Relaxed point defects in BiCa2AsO6 (Cmc21)

Each is one defect in a periodic cell, named by the atoms that it adds and removes. Nearby atoms may have rearranged, and its site needn't be the most stable one. Unless it was free, the lattice is the bulk crystal's, which may come from another functional.

O in place of one Bi atom (As8Bi7Ca16O49, charge -2, atomic moments summing to 0.9 μB), loosely relaxed in r2SCAN:
80
Lattice="-8.872 0 5.5524 -8.872 0 -5.5524 0 -11.9262 0" pbc="T T T"
As -8.871 -3.863 -5.288
O -8.824 -5.439 -4.622
O -7.516 -3.093 -4.608
O -8.842 -8.131 -4.188
O -10.131 -0.024 -4.171
O -7.272 -0.093 -3.937
O -11.183 -0.683 -3.539
Ca -6.139 -10.586 -2.752
Ca -11.479 -10.551 -2.734
Ca -10.62 -4.695 -2.738
Ca -7.143 -4.732 -2.747
Bi -8.563 -1.082 -2.676
As -8.828 -8.067 -2.508
As -4.53 -2.171 -2.518
As -13.3 -2.205 -2.433
O -7.42 -8.773 -1.864
O -3.211 -3.057 -1.878
O -5.971 -2.863 -1.929
O -10.228 -8.764 -1.842
O -8.828 -6.485 -1.834
O -14.674 -2.999 -1.803
O -11.931 -2.996 -1.796
O -13.293 -0.671 -1.682
O -4.453 -0.655 -1.738
O -10.088 -11.864 -1.367
O -13.222 -9.716 -1.376
O -4.403 -9.691 -1.38
O -5.749 -5.958 -1.356
O -8.871 -3.764 -1.424
O -14.662 -5.972 -1.346
O -11.955 -5.985 -1.348
O -3.033 -6.002 -1.337
O -7.398 -11.874 -1.239
Ca -2.679 -1.452 -0.082
Ca -15.973 -7.256 0.032
Ca -1.72 -7.294 0.035
Ca -10.571 -7.16 0.038
Ca -7.113 -7.161 0.032
Bi -4.383 -4.88 -0.01
Bi -13.308 -4.846 -0.025
Ca -15.118 -1.236 0.039
Ca -11.51 -1.159 0.039
Bi -8.83 -10.754 0.058
Ca -6.138 -1.161 0.167
As -13.193 -9.701 0.322
As -4.476 -9.712 0.313
As -8.869 -3.751 0.273
O -14.568 -8.914 0.948
O -11.81 -8.92 0.923
O -5.842 -8.895 0.909
O -1.445 -3.217 0.87
O -10.288 -3.045 0.886
O -7.463 -3.025 0.889
O -4.538 -11.261 1.012
O -13.193 -11.242 1.048
O -3.088 -8.975 0.978
O -8.859 -5.324 0.966
O -8.839 -8.087 1.347
O -13.301 -2.16 1.347
O -10.194 -11.781 1.41
O -3.062 -5.964 1.429
O -14.645 -5.927 1.427
O -11.929 -5.903 1.427
O -5.776 -5.899 1.43
O -4.49 -2.26 1.423
O -7.509 -11.78 1.45
Bi -13.274 -7.033 2.747
Bi -4.451 -7.039 2.762
Ca -10.609 -4.686 2.808
Ca -7.122 -4.682 2.808
Ca -11.464 -10.655 2.926
Ca -6.213 -10.652 2.944
Bi -8.839 -0.996 2.917
As -8.831 -8.068 3.047
O -7.389 -8.73 3.644
O -10.239 -8.781 3.663
O -8.854 -6.49 3.721
O -8.865 -3.75 4.123
O -7.398 -0.12 4.135
O -10.372 -0.208 4.153

O in place of one Bi atom (As8Bi7Ca16O49, charge -4, atomic moments summing to 0.9 μB), loosely relaxed in r2SCAN:
80
Lattice="-8.872 0 5.5524 -8.872 0 -5.5524 0 -11.9262 0" pbc="T T T"
As -8.811 -3.886 -5.339
O -8.817 -5.443 -4.629
O -10.066 -11.757 -4.151
O -8.845 -8.132 -4.221
O -7.247 -0.155 -3.958
O -11.46 -1.262 -3.089
Ca -6.168 -10.653 -2.762
Ca -7.122 -4.724 -2.764
Ca -10.657 -4.602 -2.771
Bi -8.788 -0.974 -2.794
Ca -11.554 -10.794 -2.701
As -8.869 -8.109 -2.536
As -4.455 -2.173 -2.478
As -13.024 -2.021 -2.505
O -10.283 -8.794 -1.893
O -7.461 -8.816 -1.886
O -5.859 -2.949 -1.899
O -8.845 -6.535 -1.83
O -3.123 -3.03 -1.848
O -14.488 -2.866 -1.814
O -4.488 -0.646 -1.718
O -11.992 -3.119 -1.572
O -13.354 -0.56 -1.575
O -8.887 -3.791 -1.462
O -13.247 -9.667 -1.376
O -4.425 -9.725 -1.367
O -11.967 -5.951 -1.385
O -5.755 -5.978 -1.377
O -3.032 -5.997 -1.364
O -14.671 -5.905 -1.408
O -7.453 -11.866 -1.271
O -10.103 -11.783 -1.254
Bi -4.383 -4.842 -0.068
Bi -13.309 -4.708 -0.139
Ca -1.739 -7.3 0.021
Ca -15.985 -7.205 -0.004
Ca -7.113 -7.176 0.021
Ca -10.583 -7.113 0.005
Ca -15.096 -1.275 -0.013
Bi -8.764 -10.744 0.085
Ca -6.158 -1.196 0.108
Ca -11.495 -1.131 0.054
As -8.883 -3.762 0.233
Ca -2.637 -1.273 0.192
As -13.212 -9.654 0.32
As -4.478 -9.733 0.327
O -1.372 -3.198 0.795
O -7.458 -3.044 0.803
O -5.878 -8.962 0.904
O -14.608 -8.905 0.942
O -11.851 -8.825 0.902
O -8.874 -5.328 0.93
O -16.313 -3.151 0.891
O -10.259 -3.021 0.889
O -4.462 -11.288 1.036
O -3.127 -8.942 0.991
O -13.155 -11.178 1.085
O -10.154 -11.763 1.448
O -8.868 -8.039 1.365
O -14.666 -5.926 1.4
O -5.768 -5.887 1.384
O -3.06 -5.929 1.408
O -11.923 -5.833 1.398
O -4.6 -2.382 1.387
O -13.248 -2.13 1.382
O -7.457 -11.826 1.456
Bi -13.269 -7.001 2.669
Bi -4.447 -7.015 2.739
Ca -6.906 -4.417 2.733
Ca -10.571 -4.688 2.808
Bi -8.878 -1.02 2.941
Ca -11.493 -10.719 2.95
Ca -6.218 -10.723 2.994
As -8.858 -8.108 3.062
O -7.397 -8.758 3.626
O -10.251 -8.867 3.66
O -8.926 -6.57 3.807
O -8.76 -3.821 4.071
O -10.444 -0.285 4.121
O -7.482 -0.1 4.18

O in place of one As atom (As7Bi8Ca16O49, charge +1), loosely relaxed in r2SCAN:
80
Lattice="-8.872 0 5.5524 -8.872 0 -5.5524 0 -11.9262 0" pbc="T T T"
As -8.862 -3.829 -5.198
O -8.904 -8.982 -4.82
O -7.471 -3.056 -4.577
O -10.242 -3.035 -4.58
O -8.866 -5.385 -4.463
O -10.165 -11.779 -4.174
O -7.527 -11.787 -4.161
Ca -11.393 -10.411 -2.814
Ca -6.335 -10.416 -2.794
Bi -8.865 -0.98 -2.752
Bi -13.288 -7.036 -2.748
Bi -4.42 -7.035 -2.74
Ca -10.659 -4.655 -2.708
Ca -7.063 -4.662 -2.705
As -13.344 -2.171 -2.477
As -4.371 -2.152 -2.47
O -8.871 -8.034 -2.189
O -14.705 -2.968 -1.83
O -5.793 -2.851 -1.84
O -2.994 -2.918 -1.816
O -11.913 -2.849 -1.844
O -13.429 -0.621 -1.756
O -4.306 -0.596 -1.761
O -10.06 -8.716 -1.684
O -7.695 -8.724 -1.682
O -8.867 -6.715 -1.569
O -13.218 -9.724 -1.453
O -10.229 -11.834 -1.377
O -7.503 -11.84 -1.368
O -4.564 -9.707 -1.421
O -8.858 -3.881 -1.364
O -14.697 -6.08 -1.292
O -11.971 -5.968 -1.307
O -5.76 -5.982 -1.302
O -3.039 -6.027 -1.302
Bi -8.869 -10.77 0.043
Bi -13.375 -4.907 0.028
Bi -4.378 -4.891 0.031
Ca -11.575 -1.219 0.004
Ca -6.157 -1.229 0.013
Ca -16.046 -7.335 0.093
Ca -1.726 -7.332 0.071
Ca -10.605 -7.167 0.132
Ca -7.135 -7.176 0.137
Ca -15.02 -1.297 0.079
Ca -2.69 -1.252 0.07
As -13.245 -9.774 0.244
As -4.526 -9.766 0.274
As -8.858 -3.779 0.331
O -13.297 -11.336 0.942
O -11.843 -9.056 0.882
O -5.938 -9.08 0.93
O -14.629 -9.01 0.881
O -3.158 -8.974 0.91
O -10.235 -2.983 0.94
O -7.476 -3 0.944
O -4.438 -11.334 0.957
O -8.869 -5.323 1.08
O -10.24 -11.903 1.443
O -8.873 -8.169 1.412
O -13.261 -2.186 1.389
O -4.444 -2.178 1.381
O -7.52 -0.007 1.446
O -14.693 -5.98 1.468
O -3.042 -5.955 1.46
O -11.982 -5.887 1.478
O -5.751 -5.904 1.481
Bi -8.889 -1.092 2.714
Ca -11.658 -10.673 2.807
Ca -6.11 -10.725 2.818
Ca -10.614 -4.7 2.868
Ca -7.126 -4.742 2.88
As -8.931 -8.236 3.102
O -7.631 -9.155 3.729
O -10.394 -8.897 3.657
O -8.828 -6.699 3.848
O -10.19 -11.822 4.225
O -8.861 -3.831 4.214
O -7.526 -0.016 4.25
Bi -8.824 -10.853 5.507

O in place of one As atom (As7Bi8Ca16O49, charge +3), loosely relaxed in r2SCAN:
80
Lattice="-8.872 0 5.5524 -8.872 0 -5.5524 0 -11.9262 0" pbc="T T T"
As -8.803 -3.813 -5.231
O -8.974 -8.967 -4.813
O -10.145 -2.952 -4.619
O -8.875 -5.381 -4.534
O -7.404 -3.095 -4.55
O -10.155 -11.74 -4.234
O -7.519 -11.845 -4.145
Ca -11.415 -10.377 -2.886
Bi -8.94 -1.079 -2.896
Bi -4.368 -7.032 -2.718
Ca -7.032 -4.691 -2.683
Ca -10.589 -4.543 -2.694
Ca -6.322 -10.594 -2.621
O -9.809 -7.511 -2.613
Bi -13.082 -7.008 -2.629
As -13.25 -2.19 -2.483
As -4.274 -2.113 -2.503
O -10.836 -8.203 -1.993
O -14.53 -3.122 -1.854
O -9.214 -6.585 -1.758
O -5.508 -3.074 -1.808
O -11.746 -2.689 -1.849
O -13.455 -0.644 -1.766
O -4.466 -0.565 -1.794
O -13.292 -9.602 -1.452
O -10.147 -11.703 -1.422
O -8.766 -3.8 -1.362
O -7.494 -0.309 -1.362
O -4.578 -9.664 -1.341
O -3.093 -5.888 -1.255
O -14.594 -6.25 -1.244
O -5.852 -6.122 -1.249
O -11.946 -5.786 -1.247
O -7.903 -9.43 -1.11
Bi -8.648 -10.998 -0.098
Bi -17.627 -10.818 -0.055
Ca -6.09 -1.485 0.014
Ca -2.679 -1.151 0.038
Ca -11.554 -1.109 -0.02
Ca -7.159 -7.527 0.099
Ca -1.703 -7.238 0.109
Bi -4.539 -4.993 0.083
Bi -13.433 -4.873 0.095
Ca -14.991 -1.351 0.066
Ca -16.068 -7.382 0.175
Ca -10.621 -7.052 0.238
As -13.313 -9.718 0.258
As -8.779 -3.765 0.337
As -4.507 -9.733 0.352
O -13.137 -11.302 0.88
O -14.78 -9.174 0.932
O -12.026 -8.833 0.93
O -10.017 -2.753 0.931
O -4.249 -11.288 1.022
O -3.242 -8.782 0.992
O -7.279 -3.251 0.961
O -5.931 -9.198 1.103
O -8.998 -5.303 1.072
O -10.089 -11.602 1.355
O -8.939 -8.278 1.409
O -13.201 -2.161 1.357
O -4.338 -2.209 1.372
O -7.456 -0.044 1.386
O -5.7 -6.213 1.537
O -14.701 -6.05 1.506
O -3.051 -5.857 1.521
O -12 -5.769 1.538
Ca -11.658 -10.489 2.783
Bi -8.95 -1.018 2.754
Ca -6.082 -10.784 2.865
Ca -7.104 -4.89 2.881
Ca -10.613 -4.572 2.894
As -9.009 -8.266 3.103
O -10.574 -8.646 3.636
O -11.627 -2.62 3.633
O -7.879 -9.413 3.717
O -8.674 -6.753 3.824
O -10.184 -11.682 4.158
O -8.761 -3.795 4.177
O -7.532 -0.122 4.264

O in place of one As atom (As7Bi8Ca16O49, charge -1), loosely relaxed in r2SCAN:
80
Lattice="-8.872 0 5.5524 -8.872 0 -5.5524 0 -11.9262 0" pbc="T T T"
Bi -8.851 -10.861 -5.524
As -8.887 -3.84 -5.233
O -8.835 -8.939 -4.827
O -10.262 -3.05 -4.612
O -7.479 -3.107 -4.604
O -8.906 -5.405 -4.517
O -10.221 -11.763 -4.154
O -7.561 -11.858 -4.119
Bi -4.422 -7.063 -2.763
Ca -6.238 -10.584 -2.651
Ca -11.327 -10.316 -2.749
Bi -13.33 -7.07 -2.749
Ca -10.623 -4.776 -2.657
Ca -7.136 -4.741 -2.703
Bi -8.954 -1.062 -2.743
O -9.603 -7.5 -2.565
As -4.425 -2.168 -2.471
As -13.325 -2.219 -2.448
O -5.807 -2.951 -1.856
O -10.315 -8.465 -1.776
O -14.689 -3.045 -1.841
O -11.885 -2.88 -1.829
O -3.023 -2.89 -1.824
O -9.047 -6.495 -1.666
O -13.455 -0.68 -1.71
O -4.429 -0.621 -1.736
O -10.234 -11.82 -1.425
O -13.204 -9.752 -1.395
O -4.38 -9.711 -1.39
O -8.861 -3.738 -1.364
O -7.529 -0.18 -1.361
O -7.369 -9.309 -1.276
O -14.733 -6.077 -1.308
O -3.053 -6.058 -1.281
O -5.786 -6.034 -1.344
O -12.036 -5.944 -1.279
Bi -8.667 -10.617 -0.174
Ca -7.129 -7.44 -0.094
Bi -13.433 -4.893 0.017
Bi -4.442 -4.945 0.037
Ca -11.563 -1.133 0.038
Ca -16.023 -7.392 0.088
Ca -1.654 -7.295 0.134
Ca -10.594 -7.104 0.13
Ca -15.068 -1.298 0.063
Ca -6.173 -1.292 0.063
Ca -2.72 -1.227 0.075
As -13.23 -9.764 0.301
As -4.389 -9.764 0.301
As -8.889 -3.737 0.333
O -14.633 -9.05 0.941
O -11.866 -8.978 0.944
O -2.98 -9.023 0.905
O -13.222 -11.33 0.985
O -4.386 -11.346 0.959
O -7.467 -3.051 0.973
O -10.237 -2.912 0.959
O -5.685 -8.987 1.077
O -8.978 -5.282 1.064
O -7.448 -11.85 1.428
O -8.836 -8.127 1.367
O -5.808 -5.995 1.435
O -13.308 -2.164 1.387
O -4.43 -2.196 1.408
O -14.721 -6.013 1.455
O -3.095 -5.956 1.467
O -12.019 -5.848 1.493
O -10.284 -0.012 1.507
Bi -8.87 -1.017 2.668
Ca -6.064 -10.686 2.825
Ca -11.545 -10.633 2.8
Ca -7.178 -4.809 2.829
Ca -10.652 -4.68 2.877
As -8.813 -8.173 3.06
O -7.392 -8.911 3.631
O -10.198 -8.953 3.656
O -8.841 -6.625 3.797
O -8.88 -3.825 4.181
O -10.187 -11.869 4.261
O -7.504 -11.827 4.255

O in place of one As atom (As7Bi8Ca16O49, charge -3), loosely relaxed in r2SCAN:
80
Lattice="-8.872 0 5.5524 -8.872 0 -5.5524 0 -11.9262 0" pbc="T T T"
As -8.858 -3.818 -5.222
O -8.845 -8.615 -4.828
O -7.438 -3.099 -4.615
O -10.244 -3.043 -4.62
O -8.88 -5.371 -4.483
O -7.516 -11.867 -4.083
O -10.261 -11.786 -4.129
Ca -11.304 -10.311 -2.762
Bi -8.941 -1.021 -2.795
Bi -13.315 -7.066 -2.72
Bi -4.414 -7.073 -2.745
Ca -7.141 -4.755 -2.691
Ca -6.31 -10.54 -2.643
Ca -10.586 -4.806 -2.628
O -9.588 -7.461 -2.532
As -13.282 -2.232 -2.454
As -4.418 -2.218 -2.469
O -5.817 -2.986 -1.874
O -10.538 -8.327 -1.841
O -14.626 -3.087 -1.849
O -3.048 -2.994 -1.824
O -11.839 -2.9 -1.846
O -13.372 -0.696 -1.716
O -4.425 -0.682 -1.718
O -9.074 -6.458 -1.571
O -10.219 -11.793 -1.415
O -13.214 -9.76 -1.4
O -4.41 -9.74 -1.404
O -8.838 -3.744 -1.366
O -7.415 -9.269 -1.273
O -3.069 -6.062 -1.263
O -14.729 -6.043 -1.302
O -5.793 -6.045 -1.334
O -12.049 -5.908 -1.252
O -7.529 -0.162 -1.341
Bi -8.686 -10.658 -0.114
Ca -7.163 -7.438 -0.087
Bi -17.724 -10.716 -0.006
Bi -13.44 -4.867 0.036
Bi -4.45 -4.945 0.046
Ca -11.518 -1.137 0.021
Ca -16.039 -7.382 0.11
Ca -10.614 -7.117 0.131
Ca -6.167 -1.27 0.061
Ca -15.063 -1.22 0.083
Ca -2.679 -1.204 0.079
Ca -1.63 -7.29 0.201
As -13.231 -9.782 0.297
As -4.42 -9.772 0.29
As -8.875 -3.746 0.329
O -4.429 -11.355 0.939
O -14.633 -9.07 0.939
O -11.88 -8.985 0.945
O -3.007 -9.038 0.884
O -7.436 -3.079 0.949
O -10.256 -2.963 0.924
O -13.211 -11.358 0.953
O -5.699 -8.976 1.071
O -8.95 -5.287 1.074
O -10.238 -11.912 1.449
O -7.442 -11.837 1.399
O -8.861 -8.117 1.359
O -5.805 -6.003 1.444
O -13.273 -2.176 1.39
O -4.42 -2.21 1.402
O -14.703 -6.006 1.478
O -12.013 -5.856 1.512
O -3.103 -5.928 1.502
Bi -8.863 -1.025 2.742
Ca -11.542 -10.73 2.819
Ca -6.092 -10.731 2.839
Ca -7.158 -4.795 2.82
Ca -10.615 -4.733 2.895
As -8.847 -8.164 3.056
O -10.242 -8.955 3.603
O -7.403 -8.883 3.594
O -8.889 -6.593 3.741
O -8.853 -3.838 4.191
O -10.273 -0.11 4.173
O -7.415 -0.079 4.154

O in place of one As atom (As7Bi8Ca16O49, charge -5), loosely relaxed in r2SCAN:
80
Lattice="-8.872 0 5.5524 -8.872 0 -5.5524 0 -11.9262 0" pbc="T T T"
Bi -8.891 -10.702 -5.48
As -8.841 -3.782 -5.28
O -8.774 -8.564 -4.905
O -10.235 -3.04 -4.66
O -8.836 -5.338 -4.571
O -10.238 -11.903 -4.067
O -7.463 -11.82 -4.099
Bi -8.807 -1.137 -2.802
Ca -7.201 -4.84 -2.726
Ca -11.508 -10.727 -2.58
Ca -6.278 -10.541 -2.602
O -9.958 -6.963 -2.58
Ca -10.592 -4.792 -2.569
As -13.3 -2.18 -2.452
As -4.441 -2.237 -2.466
O -5.845 -3.014 -1.91
O -3.07 -3.038 -1.855
O -14.726 -2.893 -1.863
O -11.955 -2.967 -1.778
O -13.277 -0.615 -1.753
O -8.927 -6.279 -1.734
O -4.421 -0.711 -1.695
O -13.381 -9.67 -1.356
O -5.782 -6.032 -1.372
O -14.764 -5.927 -1.354
O -8.833 -3.598 -1.371
O -10.156 -0.272 -1.378
O -7.463 -0.167 -1.406
O -4.324 -9.742 -1.333
O -7.412 -9.231 -1.311
O -10.447 -9.482 -1.176
O -3.033 -6.085 -1.186
O -12.109 -5.961 -1.205
Ca -10.544 -7.445 -0.351
Bi -8.843 -10.568 -0.274
Ca -7.164 -7.398 -0.127
Ca -15.99 -7.378 0.02
Bi -4.466 -4.899 -0.014
Bi -13.411 -4.866 0.079
Ca -11.499 -1.213 0.106
Ca -6.179 -1.22 0.079
Ca -2.654 -1.213 0.072
Ca -15.047 -1.144 0.06
As -13.302 -9.729 0.337
As -8.86 -3.711 0.32
As -4.337 -9.741 0.362
Ca -1.571 -7.208 0.561
O -13.18 -11.323 0.947
O -16.286 -3.068 0.863
O -7.437 -3.016 0.949
O -4.414 -11.326 1.001
O -14.739 -9.106 0.996
O -2.938 -9.063 1.048
O -5.646 -8.908 1.049
O -8.863 -5.255 1.037
O -10.261 -3.004 0.969
O -12.061 -8.838 1.072
O -8.899 -8.093 1.264
O -14.686 -6.052 1.436
O -5.868 -5.951 1.389
O -4.389 -2.197 1.405
O -13.304 -2.149 1.393
O -10.258 -11.922 1.487
O -12.009 -5.838 1.528
O -3.212 -5.78 1.55
O -7.351 -0.029 1.503
Bi -8.826 -0.973 2.747
Ca -11.513 -10.686 2.814
Ca -6.178 -10.634 2.808
Bi -13.221 -7.085 2.8
Bi -4.537 -6.991 2.799
Ca -7.175 -4.703 2.774
Ca -10.572 -4.807 2.876
As -8.881 -8.087 2.966
O -10.234 -8.917 3.531
O -7.405 -8.754 3.495
O -8.897 -6.504 3.613
O -8.864 -3.777 4.135
O -7.443 -11.874 4.215
O -10.292 -0.059 4.201

O in place of one As atom (As7Bi8Ca16O49, charge -7), loosely relaxed in r2SCAN:
80
Lattice="-8.872 0 5.5524 -8.872 0 -5.5524 0 -11.9262 0" pbc="T T T"
Bi -8.941 -10.636 -5.389
As -8.896 -3.671 -5.29
O -8.59 -8.466 -4.991
O -8.936 -5.176 -4.493
O -7.569 -11.814 -4.041
O -10.341 -11.801 -3.928
Ca -7.238 -4.953 -2.79
Bi -8.931 -1.104 -2.738
Ca -6.167 -10.632 -2.643
O -9.983 -6.978 -2.616
Ca -10.623 -4.792 -2.597
Ca -11.611 -10.576 -2.426
As -4.506 -2.355 -2.437
As -13.348 -2.151 -2.386
O -3.127 -3.191 -1.916
O -5.939 -3.118 -1.939
O -13.408 -9.02 -1.838
O -14.78 -2.874 -1.829
O -8.982 -6.301 -1.722
O -11.989 -2.933 -1.744
O -13.337 -0.593 -1.654
O -5.806 -6.116 -1.473
O -4.465 -0.91 -1.523
O -14.774 -5.962 -1.421
O -8.866 -3.611 -1.367
O -7.484 -0.208 -1.377
O -4.265 -9.805 -1.334
O -7.323 -9.279 -1.34
O -3.062 -6.196 -1.288
O -12.11 -5.941 -1.258
O -10.206 -0.237 -1.257
O -10.287 -9.437 -1.196
Bi -8.759 -10.547 -0.256
Ca -10.675 -7.479 -0.326
Ca -15.586 -7.742 -0.166
Ca -7.199 -7.388 -0.187
Bi -4.482 -4.948 -0.101
Bi -13.452 -4.924 0.033
Ca -6.218 -1.256 0.121
Ca -15.056 -1.057 0.166
Ca -2.727 -1.092 0.18
As -13.035 -10.107 0.319
As -8.92 -3.696 0.323
Ca -11.543 -1.155 0.264
As -4.268 -9.674 0.352
Ca -1.444 -7.125 0.478
O -16.321 -2.973 0.812
O -1.384 -2.854 0.85
O -14.567 -9.42 0.882
O -5.588 -8.793 0.933
O -2.84 -8.986 0.954
O -8.915 -5.236 1.038
O -10.334 -3.012 0.967
O -7.529 -2.966 0.983
O -4.374 -11.229 1.064
O -11.989 -8.99 1.228
O -8.971 -8.056 1.217
O -14.709 -6.171 1.342
O -5.957 -5.856 1.263
O -12.024 -5.954 1.445
O -3.092 -5.644 1.377
O -13.375 -2.27 1.42
O -13.168 -11.519 1.492
O -4.436 -2.141 1.472
O -10.147 -0.005 1.57
O -7.246 -0.011 1.594
Bi -13.231 -7.226 2.727
Bi -4.501 -7.036 2.706
Ca -10.62 -4.868 2.82
Ca -7.206 -4.734 2.761
Bi -8.727 -0.929 2.848
Ca -11.45 -10.684 2.872
Ca -6.091 -10.506 2.854
As -8.91 -8.051 2.918
O -7.4 -8.692 3.327
O -10.174 -8.929 3.592
O -8.961 -6.47 3.552
O -8.929 -3.792 4.129
O -7.437 -11.703 4.304
O -10.262 -0.091 4.296

O in place of one As atom (As7Bi8Ca16O49, charge +2, atomic moments summing to 0.9 μB), loosely relaxed in r2SCAN:
80
Lattice="-8.872 0 5.5524 -8.872 0 -5.5524 0 -11.9262 0" pbc="T T T"
As -8.857 -3.815 -5.216
O -8.94 -8.971 -4.814
O -10.198 -2.959 -4.597
O -8.908 -5.383 -4.513
O -7.463 -3.081 -4.54
O -7.517 -11.857 -4.157
O -10.151 -11.746 -4.244
Ca -11.353 -10.325 -2.89
Bi -8.937 -1.091 -2.903
Bi -13.234 -7.045 -2.688
Bi -4.382 -7.029 -2.706
Ca -7.062 -4.714 -2.674
Ca -10.663 -4.594 -2.682
Ca -6.284 -10.614 -2.65
O -9.539 -7.541 -2.526
As -13.282 -2.186 -2.467
As -4.329 -2.11 -2.504
O -10.489 -8.311 -1.896
O -5.641 -2.993 -1.867
O -14.589 -3.084 -1.845
O -11.787 -2.717 -1.841
O -4.454 -0.561 -1.776
O -9.006 -6.6 -1.664
O -13.461 -0.65 -1.726
O -10.14 -11.696 -1.427
O -13.214 -9.741 -1.43
O -4.566 -9.689 -1.355
O -8.823 -3.781 -1.364
O -7.5 -0.302 -1.374
O -14.682 -6.138 -1.251
O -5.838 -6.109 -1.27
O -11.961 -5.865 -1.255
O -3.082 -5.926 -1.261
O -7.799 -9.436 -1.099
Bi -8.639 -10.97 -0.114
Bi -17.623 -10.819 -0.067
Ca -6.107 -1.472 0.007
Ca -2.703 -1.154 0.039
Ca -11.581 -1.089 -0.026
Ca -7.123 -7.477 0.098
Ca -1.719 -7.225 0.1
Bi -13.433 -4.895 0.057
Bi -4.521 -4.948 0.092
Ca -15.014 -1.378 0.066
Ca -16.05 -7.355 0.153
Ca -10.633 -7.056 0.234
As -13.286 -9.756 0.267
As -4.459 -9.747 0.337
As -8.85 -3.725 0.335
O -14.768 -9.178 0.881
O -11.993 -8.875 0.931
O -3.112 -8.881 0.904
O -10.1 -2.724 0.924
O -13.152 -11.315 0.968
O -4.271 -11.308 1.018
O -7.379 -3.15 0.977
O -5.831 -9.126 1.123
O -9.052 -5.257 1.078
O -10.071 -11.592 1.342
O -8.914 -8.284 1.394
O -4.375 -2.178 1.393
O -13.21 -2.14 1.357
O -7.442 -0.002 1.378
O -5.807 -6.088 1.493
O -14.71 -6.036 1.501
O -3.084 -5.879 1.506
O -12.015 -5.792 1.538
Bi -8.919 -1.015 2.727
Ca -11.646 -10.499 2.786
Ca -6.039 -10.777 2.86
Ca -7.142 -4.859 2.877
Ca -10.659 -4.588 2.896
As -8.99 -8.271 3.09
O -10.541 -8.68 3.631
O -7.846 -9.404 3.707
O -11.727 -2.687 3.677
O -8.683 -6.753 3.807
O -10.171 -11.712 4.149
O -8.826 -3.791 4.194
O -7.518 -0.116 4.248

O in place of one As atom (As7Bi8Ca16O49, charge -2, atomic moments summing to 0.8 μB), loosely relaxed in r2SCAN:
80
Lattice="-8.872 0 5.5524 -8.872 0 -5.5524 0 -11.9262 0" pbc="T T T"
As -8.86 -3.831 -5.229
O -8.839 -8.745 -4.76
O -10.241 -3.052 -4.614
O -7.446 -3.105 -4.61
O -8.881 -5.392 -4.503
O -7.542 -11.865 -4.101
O -10.235 -11.787 -4.143
Ca -11.324 -10.327 -2.767
Bi -4.414 -7.07 -2.752
Bi -8.944 -1.042 -2.77
Bi -13.307 -7.067 -2.73
Ca -7.131 -4.745 -2.697
Ca -6.307 -10.537 -2.647
O -9.622 -7.449 -2.582
Ca -10.599 -4.782 -2.643
As -13.299 -2.223 -2.452
As -4.403 -2.2 -2.467
O -10.497 -8.352 -1.868
O -5.796 -2.973 -1.863
O -14.652 -3.063 -1.844
O -3.016 -2.953 -1.827
O -11.856 -2.883 -1.84
O -13.41 -0.684 -1.717
O -4.403 -0.661 -1.719
O -9.074 -6.476 -1.628
O -10.226 -11.804 -1.419
O -13.214 -9.753 -1.399
O -4.417 -9.735 -1.4
O -8.838 -3.745 -1.369
O -7.426 -9.276 -1.268
O -14.726 -6.057 -1.304
O -3.061 -6.065 -1.268
O -5.79 -6.044 -1.339
O -12.044 -5.91 -1.266
O -7.525 -0.163 -1.347
Bi -8.682 -10.65 -0.128
Ca -7.154 -7.433 -0.083
Bi -17.722 -10.795 0
Bi -13.436 -4.876 0.031
Bi -4.449 -4.946 0.041
Ca -11.532 -1.14 0.028
Ca -16.019 -7.379 0.093
Ca -10.611 -7.118 0.114
Ca -6.163 -1.281 0.06
Ca -15.053 -1.248 0.083
Ca -2.688 -1.227 0.079
Ca -1.651 -7.287 0.181
As -13.234 -9.78 0.297
As -4.414 -9.771 0.294
As -8.873 -3.746 0.327
O -14.637 -9.063 0.936
O -11.875 -8.991 0.944
O -2.999 -9.032 0.88
O -10.24 -2.945 0.934
O -13.222 -11.354 0.959
O -4.407 -11.349 0.958
O -7.442 -3.07 0.956
O -5.701 -8.986 1.075
O -8.951 -5.292 1.062
O -7.445 -11.849 1.42
O -8.863 -8.126 1.363
O -5.801 -6.003 1.439
O -13.278 -2.172 1.391
O -4.421 -2.205 1.403
O -14.709 -6.016 1.467
O -12.012 -5.859 1.502
O -3.096 -5.935 1.485
O -10.26 -0.004 1.485
Bi -8.866 -1.024 2.716
Ca -11.55 -10.692 2.821
Ca -6.087 -10.703 2.836
Ca -7.157 -4.799 2.821
Ca -10.618 -4.727 2.888
As -8.845 -8.163 3.057
O -10.233 -8.944 3.64
O -7.412 -8.888 3.619
O -8.877 -6.603 3.767
O -7.466 -11.924 4.21
O -8.854 -3.833 4.185
O -10.22 -0.034 4.223
